Relaxed structures from a DFT study of Mn on Sc's site at the antiphase boundary on (111) in Al3Sc (Pm-3m)

They can include metastable forms and reference structures, such as a clean host or a free molecule. Learned potentials proposed many of the starting structures, and made any amorphous part.

A guest at one site (Al90MnSc29, net moment 3.4 μB), relaxed in r2SCAN:
120
Lattice="8.6692 -5.0052 0 0 10.0104 0 -1.3245 -0.7647 23.8138" pbc="T T T"
Al 8.6 -3.379 1.217
Sc 5.72 -3.345 1.199
Al 4.276 -0.857 1.217
Al 7.163 -0.857 1.217
Sc 2.806 1.62 1.2
Al 1.396 4.131 1.217
Sc -0.037 6.626 1.199
Al 2.839 6.632 1.217
Al 1.373 9.137 1.217
Al 5.72 1.664 1.257
Al 4.301 4.121 1.257
Al 7.137 4.121 1.258
Al 7.132 -4.253 3.571
Sc 2.827 -1.705 3.556
Al 5.717 -1.71 3.571
Al 1.387 0.801 3.569
Al 4.297 0.843 3.571
Al 7.139 0.847 3.568
Sc -0.063 3.3 3.556
Al 2.878 3.3 3.571
Mn 5.71 3.296 3.557
Al 1.378 5.806 3.571
Al 4.303 5.759 3.568
Al -0.117 8.303 3.571
Al 4.275 -2.549 5.916
Al 7.171 -2.545 5.919
Sc 5.718 -0.063 5.943
Sc -0.035 -0.02 5.943
Al 2.84 -0.029 5.916
Al 1.395 2.474 5.916
Al 4.309 2.488 5.88
Al 7.138 2.486 5.875
Al 5.722 4.939 5.875
Al -0.07 4.977 5.916
Sc 2.804 4.984 5.943
Al 1.382 7.483 5.919
Sc 5.723 -3.371 8.296
Al 1.381 -0.867 8.295
Al 4.293 -0.86 8.293
Al 7.161 -0.866 8.295
Al -0.061 1.63 8.295
Sc 2.835 1.637 8.294
Al 5.72 1.63 8.278
Al 1.402 4.147 8.293
Al 4.272 4.138 8.278
Al 7.18 4.145 8.274
Sc -0.058 6.642 8.296
Al 2.831 6.634 8.295
Sc 2.852 -1.691 10.567
Sc -0.038 3.315 10.567
Sc 5.741 3.314 10.55
Al 1.399 0.808 10.72
Al 7.176 0.807 10.715
Al 4.287 5.811 10.715
Al 7.187 -4.189 10.77
Al 5.746 -1.692 10.772
Al 4.3 0.817 10.77
Al 2.857 3.315 10.77
Al 1.408 5.822 10.772
Al -0.035 8.319 10.77
Al 4.37 -2.481 13.076
Al 0.047 0.027 13.129
Al 2.929 0.018 13.075
Al 5.827 0.027 13.131
Al 1.48 2.527 13.075
Al 7.258 2.527 13.074
Al 0.037 5.025 13.076
Al 2.936 5.033 13.131
Al 5.818 5.022 13.074
Sc 7.264 -2.481 13.277
Sc 4.375 2.526 13.279
Sc 1.484 7.531 13.277
Sc 4.39 -0.801 15.548
Sc 1.501 4.203 15.548
Sc 7.28 4.203 15.549
Al 5.822 -3.312 15.556
Al 1.504 -0.795 15.554
Al 7.283 -0.794 15.553
Al 0.064 1.7 15.554
Al 2.933 1.694 15.556
Al 5.843 1.7 15.555
Al 4.393 4.21 15.555
Al 0.043 6.698 15.556
Al 2.954 6.705 15.553
Al 7.284 -4.135 17.93
Al 2.94 -1.639 17.925
Al 5.84 -1.635 17.929
Sc 1.505 0.869 17.914
Al 4.394 0.87 17.933
Sc 7.285 0.869 17.914
Al 0.051 3.366 17.925
Al 2.951 3.371 17.933
Al 5.831 3.366 17.93
Al 1.504 5.874 17.929
Sc 4.395 5.875 17.914
Al 0.061 8.376 17.93
Al 4.397 -2.462 20.287
Sc 7.287 -2.466 20.306
Al 0.059 0.034 20.291
Al 2.955 0.035 20.291
Al 5.838 0.034 20.293
Al 1.507 2.542 20.291
Sc 4.397 2.538 20.325
Al 7.286 2.542 20.29
Al 0.066 5.039 20.287
Al 2.948 5.039 20.293
Al 5.845 5.039 20.29
Sc 1.508 7.544 20.306
Al 5.842 -3.3 22.659
Al 1.506 -0.8 22.659
Sc 4.395 -0.796 22.667
Al 7.285 -0.801 22.658
Al 0.06 1.704 22.659
Al 2.951 1.704 22.675
Al 5.839 1.704 22.675
Sc 1.508 4.204 22.667
Al 4.395 4.205 22.675
Sc 7.283 4.205 22.667
Al 0.063 6.709 22.659
Al 2.949 6.71 22.658

A guest at one site (Al90MnSc29, net moment 3.4 μB), relaxed in r2SCAN:
120
Lattice="8.6692 -5.0052 0 0 10.0104 0 -1.3245 -0.7647 23.8138" pbc="T T T"
Sc 5.718 -3.372 1.204
Al 1.383 -0.87 1.209
Al 4.273 -0.869 1.208
Al 7.162 -0.869 1.208
Al -0.062 1.632 1.209
Sc 2.828 1.633 1.202
Al 5.718 1.633 1.211
Al 1.384 4.135 1.208
Al 4.274 4.136 1.211
Al 7.163 4.135 1.211
Sc -0.061 6.638 1.204
Al 2.828 6.637 1.208
Al 7.158 -4.206 3.581
Sc 2.825 -1.705 3.565
Al 5.716 -1.708 3.579
Al 1.385 0.8 3.574
Al 4.269 0.8 3.58
Al 7.164 0.8 3.579
Sc -0.064 3.299 3.565
Al 2.828 3.297 3.58
Sc 5.717 3.301 3.582
Al 1.379 5.804 3.579
Al 4.275 5.804 3.579
Al -0.064 8.303 3.581
Al 4.273 -2.535 5.938
Al 7.17 -2.531 5.943
Al 2.829 -0.037 5.939
Al 1.382 2.468 5.939
Al -0.059 4.968 5.938
Al 1.393 7.475 5.943
Sc -0.068 -0.039 5.963
Sc 5.719 -0.028 5.96
Al 4.287 2.475 5.963
Al 7.159 2.47 5.961
Sc 2.835 4.966 5.96
Al 5.718 4.965 5.961
Sc 5.721 -3.341 8.308
Al 1.366 -0.873 8.322
Al 4.298 -0.842 8.32
Al 7.153 -0.848 8.321
Al -0.073 1.619 8.322
Sc 2.806 1.62 8.303
Al 1.42 4.143 8.32
Sc -0.033 6.625 8.308
Al 2.842 6.619 8.321
Al 5.719 1.662 8.367
Al 4.299 4.122 8.367
Al 7.156 4.132 8.379
Sc 2.859 -1.696 10.578
Sc -0.039 3.324 10.578
Mn 5.766 3.329 10.556
Al 1.399 0.808 10.719
Al 7.149 0.873 10.734
Al 4.33 5.754 10.734
Al 7.173 -4.227 10.765
Al 5.749 -1.687 10.772
Al 4.332 0.868 10.762
Al 2.918 3.318 10.762
Al 1.414 5.822 10.772
Al -0.075 8.325 10.765
Al 4.365 -2.48 13.061
Al 0.051 0.029 13.111
Al 2.941 0.033 13.066
Al 5.835 0.013 13.122
Al 1.498 2.53 13.066
Al 7.249 2.538 13.054
Al 0.035 5.02 13.061
Al 2.929 5.047 13.122
Al 5.822 5.009 13.054
Sc 4.4 2.54 13.228
Sc 7.266 -2.5 13.261
Sc 1.468 7.542 13.261
Al 5.82 -3.315 15.542
Al 1.502 -0.795 15.538
Sc 4.389 -0.804 15.539
Al 7.281 -0.798 15.537
Al 0.062 1.698 15.538
Al 2.938 1.696 15.524
Al 5.835 1.697 15.536
Sc 1.499 4.203 15.539
Al 4.387 4.205 15.536
Sc 7.273 4.199 15.522
Al 0.04 6.698 15.542
Al 2.95 6.705 15.537
Al 7.282 -4.137 17.915
Al 2.94 -1.639 17.914
Al 5.839 -1.638 17.917
Sc 1.505 0.869 17.897
Al 4.393 0.872 17.914
Sc 7.282 0.867 17.9
Al 0.051 3.365 17.914
Al 2.952 3.369 17.914
Al 5.827 3.364 17.912
Al 1.501 5.876 17.917
Sc 4.391 5.873 17.9
Al 0.058 8.375 17.915
Al 4.395 -2.464 20.278
Sc 7.285 -2.468 20.294
Al 0.056 0.032 20.278
Al 2.952 0.033 20.278
Al 5.837 0.034 20.281
Al 1.505 2.54 20.278
Sc 4.395 2.537 20.296
Al 7.284 2.54 20.277
Al 0.063 5.038 20.278
Al 2.948 5.038 20.281
Al 5.842 5.038 20.277
Sc 1.506 7.543 20.294
Al 5.838 -3.303 22.651
Al 1.504 -0.8 22.65
Sc 4.393 -0.8 22.654
Al 7.284 -0.8 22.651
Al 0.059 1.702 22.65
Al 2.949 1.703 22.652
Al 5.838 1.703 22.652
Sc 1.504 4.205 22.654
Al 4.394 4.205 22.652
Sc 7.283 4.205 22.653
Al 0.058 6.707 22.651
Al 2.949 6.708 22.651

A guest at one site (Al90MnSc29, net moment 3.6 μB), relaxed in r2SCAN:
120
Lattice="8.6692 -5.0052 0 0 10.0104 0 -1.3245 -0.7647 23.8138" pbc="T T T"
Sc 5.721 -3.371 1.208
Al 1.386 -0.868 1.209
Al 4.275 -0.868 1.21
Al 7.166 -0.869 1.207
Al -0.059 1.634 1.209
Sc 2.831 1.634 1.22
Al 5.72 1.636 1.21
Al 1.386 4.137 1.21
Al 4.276 4.136 1.21
Al 7.165 4.137 1.208
Sc -0.059 6.64 1.208
Al 2.83 6.64 1.207
Al 7.159 -4.204 3.579
Sc 2.829 -1.701 3.565
Al 5.719 -1.708 3.578
Al 1.388 0.802 3.589
Al 4.269 0.801 3.591
Al 7.168 0.801 3.576
Sc -0.059 3.301 3.565
Al 2.828 3.297 3.591
Sc 5.715 3.3 3.568
Al 1.38 5.807 3.578
Al 4.278 5.807 3.576
Al -0.061 8.302 3.579
Al 4.272 -2.523 5.943
Al 7.186 -2.535 5.948
Sc -0.081 -0.047 5.942
Sc 5.742 -0.047 5.941
Al 7.153 2.466 5.947
Al -0.049 4.962 5.943
Sc 2.83 4.996 5.941
Al 5.712 4.962 5.947
Al 1.398 7.491 5.948
Al 2.832 -0.007 5.972
Al 1.41 2.456 5.972
Al 4.255 2.456 5.983
Sc 5.723 -3.37 8.309
Al 7.154 -0.863 8.307
Al 1.412 -0.82 8.301
Al 4.265 -0.81 8.304
Al -0.004 1.633 8.301
Mn 2.829 1.633 8.276
Al 5.665 1.627 8.307
Al 1.431 4.098 8.304
Al 4.242 4.092 8.307
Al 7.189 4.151 8.303
Sc -0.057 6.641 8.309
Al 2.83 6.627 8.307
Sc 2.85 -1.716 10.58
Al 1.43 0.826 10.644
Sc -0.06 3.326 10.58
Sc 5.767 3.33 10.578
Al 4.278 0.832 10.719
Al 7.167 0.814 10.714
Al 2.86 3.289 10.719
Al 4.288 5.799 10.714
Al 7.202 -4.184 10.766
Al 5.738 -1.691 10.761
Al 1.404 5.814 10.761
Al -0.022 8.329 10.766
Al 4.366 -2.482 13.076
Al 0.049 0.029 13.116
Al 2.916 0.017 13.052
Al 5.823 0.028 13.122
Al 1.473 2.517 13.052
Al 7.258 2.52 13.077
Al 0.034 5.022 13.076
Al 2.935 5.029 13.122
Al 5.811 5.026 13.077
Sc 7.257 -2.481 13.277
Sc 4.365 2.52 13.252
Sc 1.48 7.526 13.277
Sc 4.388 -0.801 15.542
Al 7.282 -0.792 15.548
Al 2.935 1.695 15.549
Al 5.841 1.699 15.543
Sc 1.5 4.201 15.542
Al 4.392 4.209 15.543
Sc 7.281 4.204 15.539
Al 2.955 6.702 15.548
Al 5.82 -3.313 15.554
Al 1.503 -0.797 15.55
Al 0.062 1.7 15.55
Al 0.041 6.697 15.554
Al 7.282 -4.135 17.923
Al 2.94 -1.64 17.919
Al 5.838 -1.635 17.924
Sc 1.505 0.869 17.913
Al 4.393 0.871 17.921
Sc 7.283 0.869 17.911
Al 0.05 3.366 17.919
Al 2.951 3.369 17.921
Al 5.827 3.364 17.915
Al 1.504 5.874 17.924
Sc 4.394 5.873 17.911
Al 0.06 8.374 17.923
Al 4.397 -2.463 20.284
Sc 7.287 -2.467 20.3
Al 0.058 0.034 20.288
Al 2.955 0.034 20.284
Al 5.838 0.034 20.287
Al 1.507 2.542 20.284
Sc 4.397 2.538 20.3
Al 7.287 2.542 20.284
Al 0.066 5.039 20.284
Al 2.948 5.039 20.287
Al 5.845 5.039 20.284
Sc 1.507 7.544 20.3
Al 5.841 -3.301 22.655
Al 1.506 -0.8 22.658
Sc 4.397 -0.799 22.656
Al 7.286 -0.8 22.655
Al 0.06 1.704 22.658
Al 2.952 1.704 22.657
Al 5.84 1.705 22.656
Sc 1.507 4.207 22.656
Al 4.396 4.205 22.656
Sc 7.285 4.206 22.657
Al 0.062 6.709 22.655
Al 2.95 6.71 22.655

A guest at one site (Al90MnSc29, net moment 3.7 μB), relaxed in r2SCAN:
120
Lattice="8.6692 -5.0052 0 0 10.0104 0 -1.3245 -0.7647 23.8138" pbc="T T T"
Sc 5.722 -3.373 1.209
Al 1.385 -0.869 1.224
Al 4.276 -0.869 1.209
Al 7.164 -0.868 1.208
Al -0.06 1.634 1.224
Sc 2.828 1.633 1.21
Al 5.719 1.634 1.208
Al 1.386 4.138 1.209
Al 4.274 4.136 1.208
Al 7.166 4.137 1.225
Sc -0.06 6.642 1.209
Al 2.83 6.639 1.208
Al 7.188 -4.22 3.62
Sc 2.853 -1.718 3.552
Al 5.73 -1.717 3.583
Al 1.359 0.784 3.618
Al 4.256 0.796 3.584
Al 7.169 0.815 3.581
Sc -0.061 3.33 3.552
Al 2.817 3.288 3.584
Sc 5.695 3.288 3.553
Al 1.378 5.821 3.583
Al 4.29 5.801 3.581
Al -0.061 8.334 3.62
Al 7.199 -2.578 5.93
Al 4.276 -2.537 5.928
Al 2.777 -0.036 5.927
Sc 5.719 -0.035 5.939
Al 1.357 2.423 5.927
Al 4.284 2.473 5.933
Al 7.191 2.512 5.927
Al -0.06 4.972 5.928
Sc 2.829 4.97 5.939
Al 5.771 4.971 5.927
Al 1.367 7.524 5.93
Mn -0.069 -0.04 5.953
Al 1.356 -0.847 8.25
Al -0.055 1.597 8.25
Al 7.203 4.158 8.245
Sc 5.701 -3.357 8.31
Al 4.281 -0.855 8.282
Al 7.161 -0.877 8.286
Sc 2.856 1.649 8.31
Al 5.73 1.634 8.284
Al 1.401 4.135 8.282
Al 4.28 4.145 8.284
Sc -0.057 6.616 8.31
Al 2.821 6.64 8.286
Sc 2.843 -1.686 10.559
Sc -0.038 3.305 10.559
Sc 5.747 3.318 10.556
Al 1.39 0.803 10.701
Al 7.177 0.804 10.72
Al 4.285 5.813 10.72
Al 7.19 -4.194 10.766
Al 5.743 -1.689 10.771
Al 4.299 0.814 10.772
Al 2.855 3.316 10.772
Al 1.408 5.818 10.771
Al -0.037 8.324 10.766
Al 4.368 -2.477 13.074
Al 0.053 0.031 13.136
Al 2.928 0.018 13.074
Al 5.827 0.027 13.134
Al 1.479 2.527 13.074
Al 7.26 2.527 13.074
Al 0.039 5.022 13.074
Al 2.937 5.033 13.134
Al 5.818 5.024 13.074
Sc 7.264 -2.48 13.275
Sc 4.375 2.526 13.273
Sc 1.484 7.53 13.275
Sc 4.391 -0.802 15.55
Sc 1.501 4.204 15.55
Al 5.821 -3.312 15.552
Al 1.503 -0.794 15.551
Al 7.282 -0.795 15.551
Al 0.064 1.699 15.551
Al 2.932 1.693 15.551
Al 5.843 1.698 15.55
Al 4.392 4.211 15.55
Sc 7.279 4.203 15.551
Al 0.042 6.697 15.552
Al 2.953 6.704 15.551
Al 7.284 -4.135 17.928
Al 2.941 -1.64 17.924
Al 5.841 -1.635 17.927
Sc 1.505 0.869 17.914
Al 4.395 0.871 17.928
Sc 7.285 0.869 17.912
Al 0.05 3.366 17.924
Al 2.951 3.37 17.928
Al 5.829 3.365 17.924
Al 1.504 5.876 17.927
Sc 4.395 5.874 17.912
Al 0.061 8.376 17.928
Al 4.397 -2.464 20.286
Sc 7.287 -2.466 20.302
Al 0.059 0.034 20.293
Al 2.955 0.035 20.287
Al 5.839 0.034 20.289
Al 1.508 2.541 20.287
Sc 4.397 2.538 20.302
Al 7.286 2.541 20.289
Al 0.064 5.04 20.286
Al 2.949 5.039 20.289
Al 5.844 5.04 20.289
Sc 1.508 7.544 20.302
Al 5.841 -3.301 22.657
Al 1.505 -0.8 22.657
Sc 4.395 -0.799 22.66
Al 7.285 -0.799 22.655
Al 0.06 1.703 22.657
Al 2.95 1.703 22.655
Al 5.84 1.704 22.657
Sc 1.505 4.206 22.66
Al 4.395 4.206 22.657
Sc 7.285 4.206 22.676
Al 0.061 6.709 22.657
Al 2.951 6.708 22.655

A guest at one site (Al90MnSc29, net moment 3.5 μB), relaxed in r2SCAN:
120
Lattice="8.6692 -5.0052 0 0 10.0104 0 -1.3245 -0.7647 23.8138" pbc="T T T"
Sc 5.719 -3.372 1.201
Al 7.165 -0.869 1.203
Al 1.411 -0.824 1.204
Al 4.248 -0.824 1.204
Al -0.008 1.634 1.204
Mn 2.83 1.634 1.199
Al 5.667 1.634 1.203
Al 1.411 4.091 1.204
Al 4.248 4.091 1.203
Al 7.164 4.136 1.204
Sc -0.06 6.639 1.201
Al 2.83 6.64 1.203
Al 1.411 0.815 3.517
Al 4.243 0.816 3.52
Al 2.828 3.267 3.52
Al 7.17 -4.201 3.559
Sc 2.826 -1.731 3.556
Al 5.708 -1.701 3.559
Al 7.154 0.804 3.556
Sc -0.086 3.313 3.556
Sc 5.739 3.314 3.556
Al 1.381 5.794 3.559
Al 4.274 5.794 3.556
Al -0.053 8.31 3.559
Al 4.273 -2.536 5.923
Al 7.172 -2.532 5.927
Sc -0.059 -0.034 5.932
Al 2.829 -0.036 5.906
Sc 5.716 -0.034 5.933
Al 1.384 2.468 5.906
Al 4.284 2.473 5.91
Al 7.163 2.468 5.923
Al -0.06 4.969 5.923
Sc 2.829 4.967 5.933
Al 5.719 4.969 5.923
Al 1.393 7.477 5.927
Sc 5.722 -3.37 8.301
Al 1.38 -0.866 8.296
Al 4.291 -0.86 8.294
Al 7.159 -0.866 8.299
Al -0.06 1.628 8.296
Sc 2.834 1.636 8.278
Al 5.72 1.628 8.295
Al 1.401 4.146 8.294
Al 4.27 4.139 8.295
Al 7.181 4.146 8.297
Sc -0.058 6.64 8.301
Al 2.829 6.633 8.299
Sc 2.851 -1.693 10.574
Sc -0.041 3.315 10.574
Sc 5.74 3.314 10.573
Al 1.396 0.806 10.711
Al 7.174 0.806 10.719
Al 4.285 5.81 10.719
Al 7.187 -4.19 10.773
Al 5.744 -1.693 10.774
Al 4.296 0.816 10.768
Al 2.855 3.312 10.768
Al 1.406 5.822 10.774
Al -0.035 8.319 10.773
Al 4.369 -2.48 13.08
Al 0.048 0.028 13.132
Al 2.927 0.018 13.077
Al 5.828 0.027 13.133
Al 1.479 2.526 13.077
Al 7.26 2.526 13.079
Al 0.037 5.024 13.08
Al 2.937 5.034 13.133
Al 5.817 5.024 13.079
Sc 7.264 -2.481 13.282
Sc 4.373 2.525 13.279
Sc 1.483 7.531 13.282
Sc 4.392 -0.802 15.549
Sc 1.502 4.205 15.549
Sc 7.282 4.204 15.55
Al 5.824 -3.311 15.56
Al 1.505 -0.795 15.56
Al 7.284 -0.794 15.557
Al 0.065 1.701 15.56
Al 2.935 1.694 15.563
Al 5.844 1.701 15.556
Al 4.395 4.21 15.556
Al 0.044 6.699 15.56
Al 2.954 6.706 15.557
Al 7.284 -4.135 17.933
Al 2.94 -1.639 17.928
Al 5.842 -1.635 17.93
Sc 1.505 0.869 17.935
Al 4.395 0.871 17.932
Sc 7.286 0.869 17.919
Al 0.05 3.366 17.928
Al 2.951 3.371 17.932
Al 5.83 3.366 17.926
Al 1.505 5.877 17.93
Sc 4.396 5.875 17.919
Al 0.061 8.376 17.933
Al 4.398 -2.463 20.291
Sc 7.291 -2.468 20.312
Al 0.06 0.035 20.308
Al 2.955 0.035 20.304
Al 5.841 0.034 20.294
Al 1.508 2.542 20.304
Sc 4.395 2.538 20.312
Al 7.287 2.542 20.29
Al 0.065 5.04 20.291
Al 2.95 5.041 20.294
Al 5.845 5.04 20.29
Sc 1.508 7.548 20.312
Al 5.851 -3.306 22.665
Al 1.505 -0.769 22.703
Sc 4.417 -0.811 22.654
Al 7.295 -0.807 22.665
Al 0.087 1.688 22.703
Al 2.924 1.688 22.702
Al 5.829 1.699 22.665
Sc 1.506 4.231 22.654
Al 4.386 4.198 22.665
Sc 7.263 4.193 22.654
Al 0.062 6.72 22.665
Al 2.949 6.721 22.665
